Relaxed surfaces of Ag2BaSnTe4 (I222)

Miller indices refer to the conventional cell with roughly a = 7.7 Å, b = 8.1 Å, c = 9.1 Å. A slab's termination, or an adsorbate's site, needn't be the most stable one. Unless it was free, the lattice is the bulk crystal's, which may come from another functional.

A (010) slab (4 Ag, 2 Ba, 2 Sn and 8 Te atoms), relaxed in r2SCAN:
16
Lattice="7.5916 0 0 0 8.9283 0 0 0 23.1086" pbc="T T F"
Te 6.061 1.778 7.833
Te 1.53 7.15 7.833
Sn 0 0 9.254
Ag 4.155 1.479 9.736
Ba 0 4.464 9.685
Ag 3.436 7.449 9.736
Te 1.7 1.521 10.905
Te 5.892 7.407 10.905
Te 5.496 2.943 12.203
Te 2.096 5.986 12.203
Ba 3.796 0 13.423
Ag 0.359 2.985 13.372
Ag 7.232 5.943 13.372
Sn 3.796 4.464 13.855
Te 2.266 2.686 15.275
Te 5.326 6.243 15.275

A (010) slab with CO added as an adsorbate (4 Ag, 2 Ba, 1 C, 1 O, 2 Sn and 8 Te atoms), relaxed in r2SCAN with the first 8 atoms held:
18
Lattice="7.5916 0 0 0 8.9283 0 0 0 23.1086" pbc="T T F"
Te 6.061 1.778 6.583
Te 1.53 7.15 6.583
Sn 0 0 8.004
Ba 0 4.464 8.435
Ag 4.155 1.479 8.486
Ag 3.436 7.449 8.486
Te 1.7 1.521 9.655
Te 5.892 7.407 9.655
Te 5.48 2.95 10.941
Te 2.087 5.985 10.96
Ag 0.365 2.964 12.073
Ag 7.22 5.934 12.124
Ba 3.822 0 12.2
Sn 3.779 4.456 12.605
Te 2.232 2.691 14.027
Te 5.325 6.206 14.044
C 5.595 1.035 14.473
O 6.169 1.398 15.37
